Relaxed surfaces of Mo2SiMn3 (P63/mmc)

Miller indices refer to the conventional cell with roughly a = 4.8 Å, c = 7.7 Å. A slab's termination, or an adsorbate's site, needn't be the most stable one. Unless it was free, the lattice is the bulk crystal's, which may come from another functional.

A (0001) slab (24 Mn, 16 Mo and 8 Si atoms), relaxed in r2SCAN+rVV10 with the first 16 atoms held:
48
Lattice="4.7796 0 0 0 8.2592 0 0 0 28.7735" pbc="T T F"
Mo 0 2.758 12.613
Mo 2.39 6.888 12.613
Si 0 0 13.145
Si 2.39 4.13 13.145
Mo 2.39 1.371 13.677
Mo 0 5.501 13.677
Mn 0 1.458 15.097
Mn 1.177 3.423 15.097
Mn 3.602 3.423 15.097
Mn 2.39 5.588 15.097
Mn 1.213 7.552 15.097
Mn 3.567 7.552 15.097
Mo 2.39 1.371 16.517
Mo 0 5.501 16.517
Si 0 0 17.048
Si 2.39 4.13 17.048
Mn 1.201 3.489 7.248
Mn 3.578 3.489 7.248
Mn 1.189 7.618 7.248
Mn 3.591 7.618 7.248
Mn 0 1.497 7.295
Mn 2.39 5.626 7.295
Mo 2.39 1.384 8.744
Mo 0 5.514 8.744
Si 0 0.008 9.277
Si 2.39 4.137 9.277
Mo 0 2.76 9.759
Mo 2.39 6.889 9.759
Mn 1.215 0.716 11.2
Mn 3.564 0.716 11.2
Mn 2.39 2.676 11.195
Mn 1.175 4.845 11.2
Mn 3.605 4.845 11.2
Mn 0 6.806 11.195
Mo 0 2.749 17.626
Mo 2.39 6.878 17.626
Mn 1.199 0.691 19.007
Mn 3.58 0.691 19.007
Mn 2.39 2.685 18.988
Mn 1.19 4.82 19.007
Mn 3.589 4.82 19.007
Mn 0 6.815 18.988
Mo 0 2.738 20.438
Mo 2.39 6.868 20.438
Mo 2.39 1.284 21.129
Si 2.39 4.059 21.076
Mo 0 5.414 21.129
Si 0 8.189 21.076

A (11-20) slab (36 Mn, 24 Mo and 12 Si atoms, net moment 0.8 μB), relaxed in r2SCAN+rVV10 with the first 24 atoms held:
72
Lattice="7.8068 0 0 0 8.2592 0 0 0 27.7415" pbc="T T F"
Mn 5.855 0.707 12.07
Mn 1.952 3.423 12.105
Mn 5.855 4.836 12.105
Mn 1.952 7.552 12.07
Si 0 0 13.282
Si 3.903 0 13.282
Mn 1.952 1.458 13.282
Mo 4.435 2.758 13.282
Mo 7.275 2.758 13.282
Mo 0.532 5.501 13.282
Mo 3.372 5.501 13.282
Mn 5.855 6.801 13.282
Mn 5.855 0.707 14.495
Mn 1.952 3.423 14.459
Mn 5.855 4.836 14.459
Mn 1.952 7.552 14.495
Mo 0.532 1.371 15.672
Mo 3.372 1.371 15.672
Mn 5.855 2.672 15.672
Si 0 4.13 15.672
Si 3.903 4.13 15.672
Mn 1.952 5.588 15.672
Mo 4.435 6.888 15.672
Mo 7.275 6.888 15.672
Mn 5.855 1.243 7.14
Mn 1.952 3.917 7.052
Mn 5.855 4.342 7.052
Mn 1.952 7.016 7.14
Mn 1.952 1.48 8.282
Mn 5.855 6.779 8.282
Si 0 0 8.543
Si 3.903 0 8.543
Mo 4.367 2.774 8.722
Mo 7.343 2.774 8.722
Mo 0.463 5.486 8.722
Mo 3.44 5.486 8.722
Mn 1.952 3.46 9.623
Mn 5.855 4.799 9.623
Mn 5.855 0.692 9.69
Mn 1.952 7.567 9.69
Mo 0.523 1.372 10.899
Mo 3.381 1.372 10.899
Mn 5.855 2.661 10.931
Mn 1.952 5.598 10.931
Mo 4.426 6.887 10.899
Mo 7.284 6.887 10.899
Si 0 4.13 10.977
Si 3.903 4.13 10.977
Mn 5.855 0.744 16.862
Mn 1.952 3.437 16.94
Mn 5.855 4.823 16.94
Mn 1.952 7.515 16.862
Si 0 0 17.971
Si 3.903 0 17.971
Mn 1.952 1.443 18.011
Mn 5.855 6.816 18.011
Mo 4.412 2.744 18.07
Mo 7.299 2.744 18.07
Mo 0.508 5.515 18.07
Mo 3.395 5.515 18.07
Mn 5.855 0.659 19.421
Mn 1.952 3.389 19.377
Mn 5.855 4.871 19.377
Mn 1.952 7.6 19.421
Mo 0.478 1.449 20.133
Mo 3.425 1.449 20.133
Mo 4.381 6.81 20.133
Mo 7.329 6.81 20.133
Si 0 4.13 20.39
Si 3.903 4.13 20.39
Mn 5.855 2.659 20.726
Mn 1.952 5.6 20.726

A (10-10) slab (48 Mn, 32 Mo and 16 Si atoms, net moment 19.1 μB), relaxed in r2SCAN+rVV10:
96
Lattice="7.8068 0 0 0 9.5592 0 0 0 31.0984" pbc="T T F"
Si 7.698 2.39 7.588
Si 4.012 7.169 7.588
Mn 5.483 1.188 7.829
Mn 5.483 3.591 7.829
Mn 6.227 5.968 7.829
Mn 6.227 8.371 7.829
Mn 2.349 2.39 8.261
Mn 1.554 7.169 8.261
Mo 0.502 0.206 8.807
Mo 0.502 4.574 8.807
Mo 3.401 4.985 8.807
Mo 3.401 9.354 8.807
Mn 5.855 0 9.934
Mn 5.855 4.78 9.934
Mo 4.392 2.39 10.138
Mo 7.318 7.169 10.138
Mo 7.327 2.39 10.162
Mo 4.384 7.169 10.162
Mn 1.978 1.213 10.619
Mn 1.978 3.566 10.619
Mn 1.926 5.993 10.619
Mn 1.926 8.346 10.619
Si 0.001 0.008 11.449
Si 0.001 4.772 11.449
Si 3.902 4.787 11.449
Si 3.902 9.552 11.449
Mn 5.847 1.207 12.144
Mn 5.847 3.573 12.144
Mn 5.864 5.987 12.144
Mn 5.864 8.352 12.144
Mo 0.532 2.39 12.791
Mo 3.378 2.39 12.8
Mo 0.525 7.169 12.8
Mo 3.372 7.169 12.791
Mn 1.952 0 12.855
Mn 1.952 4.78 12.855
Mn 5.855 2.39 14.101
Mn 5.855 7.169 14.101
Mo 4.428 0 14.177
Mo 7.283 0 14.177
Mo 4.428 4.78 14.177
Mo 7.283 4.779 14.177
Mn 1.953 1.173 14.831
Mn 1.953 3.606 14.831
Mn 1.95 5.953 14.831
Mn 1.95 8.386 14.831
Si 0.001 2.39 15.548
Si 3.902 7.169 15.548
Si 3.904 2.39 15.551
Si 7.806 7.169 15.551
Mn 5.857 1.173 16.268
Mn 5.857 3.606 16.268
Mn 5.853 5.953 16.268
Mn 5.853 8.386 16.268
Mo 0.524 0 16.922
Mo 3.379 0 16.922
Mo 0.524 4.78 16.922
Mo 3.379 4.779 16.922
Mn 1.952 2.39 16.997
Mn 1.951 7.169 16.997
Mn 5.855 0 18.244
Mn 5.855 4.78 18.244
Mo 4.435 2.39 18.308
Mo 7.282 2.39 18.299
Mo 4.428 7.169 18.299
Mo 7.275 7.169 18.308
Mn 1.943 1.207 18.955
Mn 1.943 3.573 18.955
Mn 1.96 5.987 18.955
Mn 1.96 8.352 18.955
Si 3.904 0.008 19.649
Si 3.904 4.772 19.649
Si 7.806 4.787 19.649
Si 7.806 9.552 19.649
Mn 5.881 1.213 20.479
Mn 5.881 3.566 20.479
Mn 5.829 5.993 20.479
Mn 5.829 8.346 20.479
Mo 3.423 2.39 20.937
Mo 0.48 7.169 20.937
Mo 0.488 2.39 20.961
Mo 3.415 7.169 20.961
Mn 1.952 0 21.164
Mn 1.952 4.78 21.164
Mo 4.405 0.206 22.292
Mo 4.405 4.574 22.292
Mo 7.305 4.985 22.292
Mo 7.305 9.354 22.292
Mn 6.253 2.39 22.837
Mn 5.458 7.169 22.837
Mn 1.58 1.188 23.27
Mn 1.58 3.591 23.27
Mn 2.323 5.968 23.27
Mn 2.323 8.371 23.27
Si 3.795 2.39 23.51
Si 0.108 7.169 23.51

A (11-22) slab (36 Mn, 24 Mo and 12 Si atoms), relaxed in r2SCAN+rVV10:
72
Lattice="8.2592 0 0 0 9.1537 0 0 0 26.8089" pbc="T T F"
Mn 1.527 0.688 7.033
Mn 4.524 6.167 7.919
Mn 7.541 1.585 8.006
Mn 0.962 5.946 8.081
Mn 3.489 1.432 8.154
Mo 6.784 4.264 8.349
Si 8.209 8.377 8.314
Si 4.096 3.834 8.415
Mo 5.493 8.775 8.38
Mo 1.372 3.247 8.758
Mo 2.71 8.071 8.79
Mn 6.815 6.554 9.134
Mn 5.583 2.094 9.335
Mo 1.379 0.911 10.072
Mo 2.761 5.471 10.133
Mn 7.573 2.688 10.305
Mn 4.84 7.241 10.278
Mn 0.673 7.297 10.325
Si 4.116 0.465 10.438
Mn 3.42 2.728 10.384
Si 0.047 5.024 10.365
Mo 6.887 0.006 10.587
Mo 5.506 4.594 10.636
Mn 1.454 3.346 11.403
Mn 2.672 7.909 11.388
Mo 5.506 2.141 12.128
Mo 6.883 6.698 12.098
Si 0.003 1.667 12.393
Mn 3.424 3.957 12.388
Mn 7.545 3.961 12.401
Si 4.13 6.252 12.408
Mn 0.707 8.51 12.354
Mn 4.853 8.52 12.411
Mo 2.755 1.222 12.662
Mo 1.368 5.8 12.662
Mn 5.594 4.585 13.423
Mn 6.794 9.142 13.387
Mo 1.375 3.35 14.148
Mo 2.761 7.926 14.147
Mn 0.705 0.615 14.422
Mn 4.843 0.611 14.409
Si 4.126 2.906 14.416
Mn 7.535 5.206 14.399
Si 0 7.475 14.401
Mn 3.422 5.216 14.456
Mo 6.882 2.432 14.682
Mo 5.505 7.028 14.712
Mn 2.675 1.227 15.407
Mn 1.458 5.818 15.422
Mo 5.502 4.567 16.223
Mo 6.883 9.133 16.173
Mn 0.709 1.845 16.426
Si 0.014 4.108 16.372
Si 4.083 8.703 16.445
Mn 4.815 1.885 16.505
Mn 3.456 6.429 16.485
Mn 7.549 6.485 16.532
Mo 2.75 3.661 16.738
Mo 1.369 8.256 16.677
Mn 6.805 2.479 17.475
Mn 5.574 7.172 17.675
Mo 1.419 5.656 18.02
Mo 2.757 1.325 18.052
Si 0.033 0.738 18.395
Mo 6.895 4.951 18.43
Mo 5.604 0.308 18.461
Si 4.18 5.349 18.495
Mn 0.641 3.141 18.656
Mn 3.168 7.781 18.728
Mn 4.848 2.987 18.803
Mn 7.865 7.559 18.89
Mn 2.603 3.885 19.776

A (10-11) slab (36 Mn, 24 Mo and 12 Si atoms), relaxed in r2SCAN+rVV10 with the first 24 atoms held:
72
Lattice="9.1537 0 0 2.4957 9.2104 0 0 0 24.932" pbc="T T F"
Mo 4.957 3.593 10.945
Mo 6.205 8.199 10.945
Mn 7.075 1.853 11.533
Mn 7.689 4.06 11.502
Mn 8.323 6.459 11.533
Mn 8.937 8.665 11.502
Si 8.739 0.095 11.801
Si 9.987 4.7 11.801
Mn 1.883 0.736 12.1
Mn 2.498 2.942 12.07
Mn 3.131 5.341 12.1
Mn 3.746 7.547 12.07
Mo 4.616 1.202 12.657
Mo 5.864 5.807 12.657
Mo 9.193 2.446 13.271
Mn 6.46 3.171 13.302
Mo 10.44 7.051 13.271
Mn 7.708 7.776 13.302
Si 4.162 3.798 13.629
Si 5.41 8.403 13.629
Mo 7.038 0.545 13.987
Mn 1.865 4.425 13.955
Mo 8.286 5.15 13.987
Mn 3.113 9.031 13.955
Mn 8.89 1.316 7.637
Mn 10.138 5.922 7.637
Mo 6.275 0.798 7.7
Mn 9.621 3.637 7.694
Mo 7.523 5.403 7.7
Mn 10.869 8.243 7.694
Mn 3.784 0.137 8.291
Si 1.997 1.884 8.296
Mn 4.396 2.574 8.338
Mn 5.032 4.742 8.291
Si 3.245 6.489 8.296
Mn 5.644 7.179 8.338
Mo 7.043 3.008 9.063
Mo 8.291 7.614 9.063
Mn 7.687 0.344 9.612
Mo 2.461 4.232 9.643
Mn 8.935 4.95 9.612
Mo 3.709 8.837 9.643
Si 5.363 1.016 10.062
Si 6.611 5.622 10.062
Mn 3.112 1.613 10.319
Mn 4.36 6.218 10.319
Mo 9.509 2.346 10.381
Mo 10.757 6.951 10.381
Mo 2.498 1.786 14.534
Mo 3.746 6.391 14.534
Mn 4.556 0.078 15.203
Mn 5.164 2.263 15.196
Mn 5.804 4.683 15.203
Mn 6.412 6.868 15.196
Si 7.542 2.887 15.393
Si 8.79 7.492 15.393
Mn 9.176 1.134 15.793
Mn 9.811 3.564 15.837
Mn 10.424 5.74 15.793
Mn 11.059 8.169 15.837
Mo 3.431 3.993 16.234
Mo 4.678 8.598 16.234
Mo 6.675 0.625 16.73
Mo 7.922 5.231 16.73
Si 1.85 1.936 17.075
Si 3.097 6.542 17.075
Mn 4.094 1.286 17.415
Mo 5.918 3.3 17.357
Mn 5.342 5.891 17.415
Mo 7.166 7.905 17.357
Mn 8.451 2.634 17.828
Mn 9.698 7.239 17.828

A (21-30) slab (48 Mn, 32 Mo and 16 Si atoms), relaxed in r2SCAN+rVV10:
96
Lattice="7.8068 0 0 0 12.633 0 0 0 26.5666" pbc="T T F"
Mn 1.952 3.91 7.193
Mn 5.855 3.432 7.329
Mn 5.855 9.371 7.273
Mn 1.952 6.572 7.719
Mo 0.496 10.63 7.663
Mo 3.408 10.63 7.663
Mn 1.952 0.696 7.796
Si 0.013 8.038 7.888
Si 3.891 8.038 7.888
Mn 5.855 11.67 8.072
Mo 4.345 5.425 8.576
Mo 7.365 5.425 8.576
Mn 1.952 8.953 8.851
Mo 0.447 2.714 9.048
Mo 3.456 2.714 9.048
Mn 5.855 7.554 9.024
Mn 5.855 1.427 9.108
Si 0.005 12.627 9.389
Si 3.899 12.627 9.389
Mn 1.952 4.916 9.559
Mn 1.952 11.286 9.588
Mn 5.855 3.58 9.834
Mo 4.396 9.904 9.872
Mo 7.314 9.904 9.872
Mn 1.952 0.96 10.444
Mo 0.53 7.181 10.442
Mo 3.373 7.181 10.442
Mn 5.855 5.899 10.713
Mn 5.855 12.145 10.663
Si 3.905 4.49 11.019
Si 7.806 4.49 11.019
Mn 1.952 9.49 11.107
Mn 1.952 3.137 11.212
Mn 5.855 8.067 11.359
Mo 4.42 1.788 11.495
Mo 7.29 1.788 11.495
Mn 1.952 5.458 12.039
Mo 0.522 11.732 11.967
Mo 3.381 11.732 11.967
Mn 5.855 10.409 12.243
Mn 5.855 4.047 12.301
Si 0.001 9.029 12.485
Si 3.902 9.029 12.485
Mn 1.952 1.345 12.732
Mn 1.952 7.645 12.743
Mo 4.418 6.328 13.015
Mo 7.292 6.328 13.015
Mn 5.855 12.571 12.965
Mo 0.514 3.58 13.552
Mo 3.389 3.58 13.552
Mn 1.952 9.97 13.602
Mn 5.855 2.263 13.823
Mn 5.855 8.563 13.835
Si 3.904 0.879 14.082
Si 7.806 0.879 14.082
Mn 1.952 5.861 14.266
Mn 1.952 12.133 14.324
Mn 5.855 4.45 14.528
Mo 4.426 10.809 14.6
Mo 7.284 10.809 14.6
Mo 0.517 8.12 15.072
Mo 3.387 8.12 15.072
Mn 1.952 1.842 15.208
Mn 5.855 6.771 15.355
Mn 5.855 0.418 15.459
Si 0.001 5.418 15.548
Si 3.902 5.418 15.548
Mn 1.952 4.009 15.854
Mn 1.952 10.396 15.904
Mo 4.434 2.727 16.124
Mo 7.276 2.727 16.124
Mn 5.855 8.948 16.123
Mo 0.492 0.004 16.695
Mo 3.411 0.004 16.695
Mn 1.952 6.328 16.732
Mn 5.855 4.992 17.007
Mn 5.855 11.255 16.979
Si 3.908 9.914 17.178
Si 7.802 9.914 17.178
Mn 1.952 2.355 17.543
Mo 4.351 7.194 17.519
Mo 7.359 7.194 17.519
Mn 1.952 8.481 17.459
Mn 5.855 0.955 17.716
Mo 0.444 4.485 17.992
Mo 3.459 4.485 17.992
Mn 1.952 10.872 18.495
Si 3.916 1.87 18.679
Si 7.794 1.87 18.679
Mn 5.855 3.336 18.848
Mn 5.855 9.212 18.771
Mo 4.399 11.911 18.904
Mo 7.311 11.911 18.904
Mn 1.952 6.478 19.239
Mn 1.952 0.538 19.294
Mn 5.855 5.997 19.373

A (10-12) slab (24 Mn, 16 Mo and 8 Si atoms, net moment 1.5 μB), relaxed in r2SCAN+rVV10 with the first 20 atoms held:
48
Lattice="4.7796 0 0 0 11.3649 0 0 0 25.5101" pbc="T T F"
Mn 0 5.082 10.543
Mo 2.39 1.32 10.682
Mn 1.177 10.218 11.059
Mn 3.602 10.218 11.059
Mo 0 7.732 11.455
Mo 2.39 5.994 11.635
Mn 1.213 3.508 12.031
Mn 3.567 3.508 12.031
Mo 0 1.042 12.408
Mn 2.39 8.645 12.547
Si 0 5.363 12.963
Si 2.39 11.045 12.963
Mn 2.39 2.081 13.38
Mo 0 9.684 13.519
Mn 1.213 7.217 13.896
Mn 3.567 7.217 13.896
Mo 2.39 4.731 14.292
Mo 0 2.993 14.472
Mn 1.177 0.507 14.867
Mn 3.602 0.507 14.867
Si 2.39 5.185 7.406
Mn 2.39 8.292 7.514
Si 0 11.036 7.491
Mn 1.193 1.889 8.047
Mn 3.586 1.889 8.047
Mo 0 4.385 8.081
Mo 2.39 10.764 8.692
Mo 0 8.975 8.999
Mn 1.186 6.519 9.077
Mn 3.593 6.519 9.077
Mo 2.39 3.925 9.657
Mn 0 0.325 9.755
Si 0 2.676 10.123
Si 2.39 8.351 10.11
Mo 2.39 9.424 15.221
Mn 0 5.608 15.376
Si 2.39 2.4 15.777
Si 0 8.103 15.765
Mn 0 10.459 16.338
Mo 2.39 6.759 16.361
Mo 0 1.75 16.914
Mn 1.194 4.202 16.919
Mn 3.586 4.202 16.919
Mo 2.39 11.312 17.139
Mo 0 6.422 17.7
Mn 1.209 8.824 17.86
Mn 3.571 8.824 17.86
Mn 2.39 2.323 18.351
